Relaxed structures from a DFT study of the fcc Rh(111) / 7.1 B atoms per nm² / fcc Rh(111) junction

They can include metastable forms and reference structures, such as a clean host or a free molecule. Learned potentials proposed many of the starting structures, and made any amorphous part.

One of the parted halves (2 B and 36 Rh atoms), relaxed in r2SCAN with the first 18 atoms held:
38
Lattice="8.0623 0 0 -4.0312 6.9822 0 0 0 34" pbc="T T F"
Rh 0 1.552 6.5
Rh 2.687 1.552 6.5
Rh 5.375 1.552 6.5
Rh -1.344 3.879 6.5
Rh 1.344 3.879 6.5
Rh 4.031 3.879 6.5
Rh -2.687 6.206 6.5
Rh 0 6.206 6.5
Rh 2.687 6.206 6.5
Rh 1.344 0.776 8.694
Rh 4.031 0.776 8.694
Rh 6.719 0.776 8.694
Rh 0 3.103 8.694
Rh 2.687 3.103 8.694
Rh 5.375 3.103 8.694
Rh -1.344 5.431 8.694
Rh 1.344 5.431 8.694
Rh 4.031 5.431 8.694
Rh -1.342 2.336 10.845
Rh 1.341 2.336 10.845
Rh 4.031 2.328 10.85
Rh -2.68 4.651 10.844
Rh 2.68 4.651 10.844
Rh -1.337 6.975 10.845
Rh 1.337 6.976 10.845
Rh 0 -0.001 10.852
Rh 0 4.655 10.858
Rh 0 1.536 13.023
Rh -2.705 6.216 13.023
Rh 2.704 6.217 13.023
Rh 2.603 1.506 13.081
Rh 5.459 1.505 13.081
Rh -1.407 3.845 13.067
Rh 1.406 3.845 13.067
Rh 4.031 3.976 13.082
Rh 0 6.283 13.071
B 4.031 2.328 14.149
B 0 4.657 14.147

One of the parted halves (2 B and 54 Rh atoms), relaxed in r2SCAN with the first 18 atoms held:
56
Lattice="8.0623 0 0 -4.0312 6.9822 0 0 0 34" pbc="T T F"
Rh 1.343 0.776 24.607
Rh 4.031 0.776 24.607
Rh 6.718 0.776 24.607
Rh 0 3.103 24.607
Rh 2.687 3.103 24.607
Rh 5.375 3.103 24.607
Rh -1.344 5.431 24.607
Rh 1.343 5.431 24.607
Rh 4.031 5.431 24.607
Rh 0 1.552 26.802
Rh 2.687 1.552 26.802
Rh 5.375 1.552 26.802
Rh -1.344 3.879 26.802
Rh 1.343 3.879 26.802
Rh 4.031 3.879 26.802
Rh -2.688 6.207 26.802
Rh 0 6.207 26.802
Rh 2.687 6.207 26.802
Rh -3.904 6.92 15.015
Rh 5.276 0.038 15.719
Rh 1.391 2.363 15.711
Rh 6.64 2.407 15.719
Rh 2.686 4.604 15.71
Rh -2.684 4.703 15.844
Rh -0.003 4.667 15.819
Rh -1.378 6.965 15.843
Rh 4.035 2.331 15.885
B -0.001 1.163 16.587
B 3.035 6.408 16.585
Rh 4.022 0.791 18.043
Rh 0.011 3.114 18.006
Rh 2.692 3.1 18.026
Rh 5.359 3.104 18.042
Rh -1.326 5.422 17.996
Rh 1.341 5.417 18.006
Rh 1.398 0.749 18.067
Rh 6.677 0.799 18.078
Rh 4.082 5.399 18.068
Rh 0.001 1.554 20.235
Rh 2.7 1.568 20.249
Rh -1.342 3.873 20.206
Rh 1.344 3.878 20.201
Rh 4.023 3.859 20.248
Rh -2.684 6.203 20.226
Rh 0.006 6.208 20.206
Rh 2.685 6.202 20.236
Rh 5.354 1.563 20.274
Rh -1.342 2.33 22.44
Rh 1.337 2.33 22.432
Rh -2.683 4.655 22.431
Rh -0.002 4.655 22.433
Rh 2.682 4.657 22.432
Rh -4.03 6.981 22.435
Rh -1.343 6.976 22.431
Rh 1.342 6.978 22.44
Rh 4.023 2.331 22.459

One of the parted halves (36 Rh atoms), relaxed in r2SCAN with the first 18 atoms held:
36
Lattice="8.0623 0 0 -4.0312 6.9822 0 0 0 34" pbc="T T F"
Rh 0 1.552 6.5
Rh 2.687 1.552 6.5
Rh 5.375 1.552 6.5
Rh -1.344 3.879 6.5
Rh 1.344 3.879 6.5
Rh 4.031 3.879 6.5
Rh -2.687 6.206 6.5
Rh 0 6.206 6.5
Rh 2.687 6.206 6.5
Rh 1.344 0.776 8.694
Rh 4.031 0.776 8.694
Rh 6.719 0.776 8.694
Rh 0 3.103 8.694
Rh 2.687 3.103 8.694
Rh 5.375 3.103 8.694
Rh -1.344 5.431 8.694
Rh 1.344 5.431 8.694
Rh 4.031 5.431 8.694
Rh 0 0 10.844
Rh 2.687 0 10.844
Rh 5.375 0 10.844
Rh -1.344 2.327 10.844
Rh 1.344 2.327 10.844
Rh 4.031 2.327 10.844
Rh -2.687 4.655 10.844
Rh 0 4.655 10.844
Rh 2.687 4.655 10.844
Rh 0 1.553 13.006
Rh 2.687 1.553 13.006
Rh 5.375 1.553 13.006
Rh -1.344 3.881 13.006
Rh 1.343 3.88 13.006
Rh 4.031 3.88 13.006
Rh -2.687 6.208 13.006
Rh 0 6.208 13.006
Rh 2.687 6.208 13.006

One of the parted halves (4 B and 54 Rh atoms), relaxed in r2SCAN with the first 18 atoms held:
58
Lattice="8.0623 0 0 -4.0312 6.9822 0 0 0 34" pbc="T T F"
Rh 1.343 0.776 24.607
Rh 4.031 0.776 24.607
Rh 6.718 0.776 24.607
Rh 0 3.103 24.607
Rh 2.687 3.103 24.607
Rh 5.375 3.103 24.607
Rh -1.344 5.431 24.607
Rh 1.343 5.431 24.607
Rh 4.031 5.431 24.607
Rh 0 1.552 26.802
Rh 2.687 1.552 26.802
Rh 5.375 1.552 26.802
Rh -1.344 3.879 26.802
Rh 1.343 3.879 26.802
Rh 4.031 3.879 26.802
Rh -2.688 6.207 26.802
Rh 0 6.207 26.802
Rh 2.687 6.207 26.802
B 4.064 3.873 14.535
Rh 0.172 0.198 14.908
Rh -1.398 2.44 15.088
Rh 2.645 4.743 15.635
Rh -2.689 4.869 15.607
Rh 1.388 2.431 15.662
Rh 0.063 4.816 15.674
Rh 2.706 0.097 15.789
Rh 5.369 0.136 15.78
Rh 4.063 2.36 15.773
B -0.225 1.462 16.48
B 3.29 6.525 16.511
B -1.356 3.676 16.667
Rh 1.368 0.764 17.987
Rh 4.018 0.774 18.042
Rh 0.065 3.09 18.028
Rh 2.7 3.117 18.021
Rh 1.356 5.428 18.015
Rh 4.065 5.403 18.042
Rh -1.321 5.462 18.004
Rh 6.685 0.787 18.061
Rh 5.315 3.071 18.078
Rh -0.005 1.543 20.23
Rh 2.688 1.559 20.223
Rh -1.337 3.874 20.224
Rh 1.359 3.89 20.243
Rh -2.685 6.2 20.196
Rh 0.005 6.198 20.245
Rh 2.689 6.187 20.246
Rh 5.357 1.551 20.272
Rh 4.018 3.868 20.272
Rh 0.004 0.002 22.431
Rh 1.336 2.324 22.439
Rh 6.718 2.327 22.438
Rh -2.684 4.657 22.433
Rh -0.003 4.653 22.436
Rh 2.687 4.654 22.445
Rh -1.349 6.98 22.425
Rh 1.344 6.979 22.439
Rh 4.017 2.322 22.454

One of the parted halves (1 B and 36 Rh atoms), relaxed in r2SCAN with the first 18 atoms held:
37
Lattice="8.0623 0 0 -4.0312 6.9822 0 0 0 34" pbc="T T F"
Rh 0 1.552 6.5
Rh 2.687 1.552 6.5
Rh 5.375 1.552 6.5
Rh -1.344 3.879 6.5
Rh 1.344 3.879 6.5
Rh 4.031 3.879 6.5
Rh -2.687 6.206 6.5
Rh 0 6.206 6.5
Rh 2.687 6.206 6.5
Rh 1.344 0.776 8.694
Rh 4.031 0.776 8.694
Rh 6.719 0.776 8.694
Rh 0 3.103 8.694
Rh 2.687 3.103 8.694
Rh 5.375 3.103 8.694
Rh -1.344 5.431 8.694
Rh 1.344 5.431 8.694
Rh 4.031 5.431 8.694
Rh -1.338 2.329 10.844
Rh 1.337 2.33 10.844
Rh 4.031 2.327 10.848
Rh -2.682 4.658 10.843
Rh 0 4.655 10.849
Rh 2.682 4.658 10.843
Rh -1.345 6.975 10.844
Rh 1.344 6.975 10.843
Rh 4.031 6.981 10.849
Rh 0 1.528 13.005
Rh 2.678 1.548 13.023
Rh 5.382 1.547 13.022
Rh 4.03 3.891 13.022
Rh -2.708 6.218 13.005
Rh 2.707 6.218 13.005
Rh -1.424 3.832 13.063
Rh 1.422 3.834 13.065
Rh -0.001 6.303 13.067
B -0.002 4.657 14.129

One of the parted halves (3 B and 54 Rh atoms), relaxed in r2SCAN with the first 18 atoms held:
57
Lattice="8.0623 0 0 -4.0312 6.9822 0 0 0 34" pbc="T T F"
Rh 1.343 0.776 24.607
Rh 4.031 0.776 24.607
Rh 6.718 0.776 24.607
Rh 0 3.103 24.607
Rh 2.687 3.103 24.607
Rh 5.375 3.103 24.607
Rh -1.344 5.431 24.607
Rh 1.343 5.431 24.607
Rh 4.031 5.431 24.607
Rh 0 1.552 26.802
Rh 2.687 1.552 26.802
Rh 5.375 1.552 26.802
Rh -1.344 3.879 26.802
Rh 1.343 3.879 26.802
Rh 4.031 3.879 26.802
Rh -2.688 6.207 26.802
Rh 0 6.207 26.802
Rh 2.687 6.207 26.802
B 0.171 3.205 14.315
Rh 6.689 2.313 15.274
Rh 1.441 2.319 15.513
Rh 0.041 4.745 15.514
Rh 5.259 4.683 15.663
Rh 3.991 6.873 15.656
Rh 2.69 0.005 15.808
Rh 5.343 0.03 15.831
Rh 4.039 2.293 15.831
Rh 2.67 4.646 15.87
B -0.062 1.6 16.721
B -1.333 3.801 16.722
Rh 1.373 0.747 18.038
Rh 4.02 0.771 17.985
Rh 2.69 3.12 18.025
Rh 1.357 5.425 18.024
Rh 4.019 5.425 17.997
Rh -1.354 5.47 18.039
Rh 6.662 0.743 18.058
Rh 0.052 3.133 18.1
Rh 5.317 3.072 18.058
Rh -0.001 1.55 20.248
Rh 2.686 1.558 20.211
Rh 5.376 1.552 20.226
Rh -1.346 3.879 20.247
Rh 4.031 3.897 20.237
Rh -2.701 6.199 20.233
Rh 0.004 6.204 20.21
Rh 2.702 6.199 20.236
Rh 1.369 3.893 20.265
Rh 0.003 0.003 22.431
Rh 2.694 0.002 22.439
Rh 5.369 0.001 22.431
Rh -1.343 2.328 22.442
Rh 1.347 2.327 22.441
Rh 4.03 2.321 22.43
Rh -2.683 4.655 22.432
Rh 0.001 4.657 22.441
Rh 2.692 4.657 22.447

One of the parted halves (2 B and 36 Rh atoms), relaxed in r2SCAN with the first 18 atoms held:
38
Lattice="8.0623 0 0 -4.0312 6.9822 0 0 0 34" pbc="T T F"
Rh 0 1.552 6.5
Rh 2.687 1.552 6.5
Rh 5.375 1.552 6.5
Rh -1.344 3.879 6.5
Rh 1.344 3.879 6.5
Rh 4.031 3.879 6.5
Rh -2.687 6.206 6.5
Rh 0 6.206 6.5
Rh 2.687 6.206 6.5
Rh 1.344 0.776 8.694
Rh 4.031 0.776 8.694
Rh 6.719 0.776 8.694
Rh 0 3.103 8.694
Rh 2.687 3.103 8.694
Rh 5.375 3.103 8.694
Rh -1.344 5.431 8.694
Rh 1.344 5.431 8.694
Rh 4.031 5.431 8.694
Rh 1.346 2.336 10.845
Rh 4.029 2.336 10.845
Rh 0.007 4.652 10.845
Rh 5.368 4.652 10.844
Rh 1.35 6.976 10.846
Rh 4.025 6.976 10.845
Rh 2.687 0 10.852
Rh -1.344 2.328 10.85
Rh 2.687 4.655 10.858
Rh 2.687 1.537 13.023
Rh -2.671 6.217 13.023
Rh -0.017 6.217 13.024
Rh 0.085 1.506 13.082
Rh 5.29 1.506 13.082
Rh 1.28 3.846 13.068
Rh 4.094 3.846 13.068
Rh -1.344 3.976 13.083
Rh 2.688 6.284 13.072
B -1.344 2.328 14.149
B 2.687 4.658 14.148

One of the parted halves (2 B and 54 Rh atoms), relaxed in r2SCAN with the first 18 atoms held:
56
Lattice="8.0623 0 0 -4.0312 6.9822 0 0 0 34" pbc="T T F"
Rh 1.343 0.776 24.607
Rh 4.031 0.776 24.607
Rh 6.718 0.776 24.607
Rh 0 3.103 24.607
Rh 2.687 3.103 24.607
Rh 5.375 3.103 24.607
Rh -1.344 5.431 24.607
Rh 1.343 5.431 24.607
Rh 4.031 5.431 24.607
Rh 0 1.552 26.802
Rh 2.687 1.552 26.802
Rh 5.375 1.552 26.802
Rh -1.344 3.879 26.802
Rh 1.343 3.879 26.802
Rh 4.031 3.879 26.802
Rh -2.688 6.207 26.802
Rh 0 6.207 26.802
Rh 2.687 6.207 26.802
Rh 6.588 2.263 15.009
Rh 1.441 2.365 15.72
Rh 0.077 4.733 15.721
Rh 5.327 4.69 15.713
Rh 4.032 6.932 15.711
Rh 2.69 0.012 15.82
Rh 5.37 0.048 15.845
Rh 4.063 2.31 15.844
Rh 2.682 4.659 15.885
B -0.354 1.755 16.582
B -1.344 3.485 16.584
Rh 1.345 0.762 18.006
Rh 4.012 0.767 17.998
Rh 2.695 3.118 18.044
Rh -1.356 5.441 18.006
Rh 1.359 5.432 18.042
Rh 4.026 5.428 18.027
Rh 6.667 0.744 18.068
Rh 0.04 3.127 18.077
Rh 5.321 3.077 18.068
Rh 0.001 1.548 20.236
Rh 5.37 1.548 20.227
Rh 2.68 1.554 20.207
Rh -1.345 3.882 20.235
Rh 4.017 3.895 20.249
Rh -2.689 6.206 20.201
Rh -0.003 6.2 20.207
Rh 2.695 6.186 20.248
Rh 1.364 3.891 20.274
Rh 0.005 0.003 22.432
Rh 2.688 0 22.434
Rh 5.369 0.001 22.431
Rh 1.345 2.323 22.44
Rh 4.03 2.321 22.431
Rh 6.717 2.327 22.435
Rh -2.682 4.658 22.432
Rh -0.002 4.657 22.44
Rh 2.695 4.658 22.46

One of the parted halves (36 Rh atoms, net moment 0.5 μB), relaxed in r2SCAN with the first 18 atoms held:
36
Lattice="8.0623 0 0 -4.0312 6.9822 0 0 0 34" pbc="T T F"
Rh 0 1.552 6.5
Rh 2.687 1.552 6.5
Rh 5.375 1.552 6.5
Rh -1.344 3.879 6.5
Rh 1.344 3.879 6.5
Rh 4.031 3.879 6.5
Rh -2.687 6.206 6.5
Rh 0 6.206 6.5
Rh 2.687 6.206 6.5
Rh 1.344 0.776 8.694
Rh 4.031 0.776 8.694
Rh 6.719 0.776 8.694
Rh 0 3.103 8.694
Rh 2.687 3.103 8.694
Rh 5.375 3.103 8.694
Rh -1.344 5.431 8.694
Rh 1.344 5.431 8.694
Rh 4.031 5.431 8.694
Rh 0 0 10.856
Rh 2.687 0.001 10.856
Rh 5.375 0.001 10.857
Rh -1.344 2.328 10.856
Rh 1.344 2.328 10.856
Rh 4.031 2.328 10.856
Rh -2.688 4.655 10.856
Rh 0 4.655 10.856
Rh 2.688 4.655 10.856
Rh 0 1.551 13.021
Rh 2.687 1.551 13.021
Rh 5.375 1.551 13.021
Rh -1.344 3.879 13.021
Rh 1.344 3.878 13.021
Rh 4.031 3.878 13.021
Rh -2.687 6.205 13.021
Rh 0 6.206 13.02
Rh 2.687 6.206 13.021
